Relaxed surfaces of MgPtSb (F-43m)

Miller indices refer to the conventional cell with roughly a = 6.3 Å. A slab's termination, or an adsorbate's site, needn't be the most stable one. Unless it was free, the lattice is the bulk crystal's, which may come from another functional.

A (111) slab (2 Mg, 2 Pt and 2 Sb atoms), relaxed in RPBE with the first 3 atoms held:
6
Lattice="4.5298 0 0 -2.2649 3.9229 0 0 0 19.8679" pbc="T T F"
Mg 0 2.615 6.061
Pt 2.265 1.308 6.835
Sb 0 0 7.759
Mg 2.265 1.308 9.626
Pt 0 0 10.503
Sb 0 2.615 11.397

A (111) slab (2 Mg, 2 Pt and 2 Sb atoms), relaxed in RPBE with the first 3 atoms held:
6
Lattice="4.5298 0 0 -2.2649 3.9229 0 0 0 19.8679" pbc="T T F"
Sb 0 2.615 5.967
Pt 0 0 6.835
Mg 2.265 1.308 7.759
Sb 0 0 9.647
Pt 2.265 1.308 10.471
Mg 0 2.615 11.279

A (111) slab with H added as an adsorbate (1 H, 6 Mg, 6 Pt and 6 Sb atoms), relaxed in RPBE with the first 9 atoms held:
19
Lattice="0 7.8459 0 -6.7947 3.9229 0 0 0 19.8679" pbc="T T F"
Sb -4.53 2.615 5.967
Sb 0 2.615 5.967
Sb -2.265 6.538 5.967
Pt 0 0 6.835
Pt -2.265 3.923 6.835
Pt -4.53 7.846 6.835
Mg -2.265 1.308 7.759
Mg -4.53 5.231 7.759
Mg 0 5.231 7.759
Sb -6.782 3.931 9.635
Sb -2.289 3.906 9.625
Sb -4.557 7.834 9.625
Pt -0.03 5.221 10.453
Pt -2.288 9.132 10.453
Pt -4.588 5.197 10.665
Mg -0.045 2.619 11.308
Mg -2.283 6.528 11.295
Mg -4.549 10.42 11.308
H -4.004 5.534 12.193

A (111) slab with H added as an adsorbate (1 H, 6 Mg, 6 Pt and 6 Sb atoms), relaxed in RPBE with the first 9 atoms held:
19
Lattice="0 7.8459 0 -6.7947 3.9229 0 0 0 19.8679" pbc="T T F"
Mg -4.53 2.615 6.061
Mg 0 2.615 6.061
Mg -2.265 6.538 6.061
Pt -2.265 1.308 6.835
Pt -4.53 5.231 6.835
Pt 0 5.231 6.835
Sb 0 0 7.759
Sb -2.265 3.923 7.759
Sb -4.53 7.846 7.759
Mg -2.216 1.279 9.635
Mg -4.579 5.202 9.635
Mg 0 5.287 9.635
Pt -2.265 3.923 10.445
Pt -4.53 7.846 10.445
Pt 0 0 10.668
Sb -4.451 2.57 11.412
Sb 0 2.706 11.412
Sb -2.344 6.493 11.412
H 0.001 0 12.253

A (111) slab with CO added as an adsorbate (1 C, 6 Mg, 1 O, 6 Pt and 6 Sb atoms), relaxed in RPBE with the first 9 atoms held:
20
Lattice="0 7.8459 0 -6.7947 3.9229 0 0 0 19.8679" pbc="T T F"
Sb -4.53 2.615 5.967
Sb 0 2.615 5.967
Sb -2.265 6.538 5.967
Pt 0 0 6.835
Pt -2.265 3.923 6.835
Pt -4.53 7.846 6.835
Mg -2.265 1.308 7.759
Mg -4.53 5.231 7.759
Mg 0 5.231 7.759
Sb -0.033 0.019 9.609
Sb -2.265 3.884 9.609
Sb -4.496 7.865 9.61
Pt -4.53 5.23 10.447
Pt 0 5.23 10.447
Pt -2.265 1.308 10.86
Mg -4.63 2.673 11.27
Mg -2.265 6.422 11.27
Mg -6.694 6.596 11.27
C -2.264 1.307 12.747
O -2.263 1.306 13.92

A (111) slab (6 Mg, 6 Pt and 6 Sb atoms), relaxed in RPBE with the first 9 atoms held:
18
Lattice="0 7.8459 0 -6.7947 3.9229 0 0 0 19.8679" pbc="T T F"
Sb -4.53 2.615 5.967
Sb 0 2.615 5.967
Sb -2.265 6.538 5.967
Pt 0 0 6.835
Pt -2.265 3.923 6.835
Pt -4.53 7.846 6.835
Mg -2.265 1.308 7.759
Mg -4.53 5.231 7.759
Mg 0 5.231 7.759
Sb -0.001 0.001 9.655
Sb -2.265 3.921 9.655
Sb -4.528 7.847 9.655
Pt -2.265 1.308 10.477
Pt -4.53 5.231 10.47
Pt 0 5.231 10.47
Mg -4.532 2.616 11.262
Mg -6.793 6.539 11.262
Mg -2.265 6.536 11.262
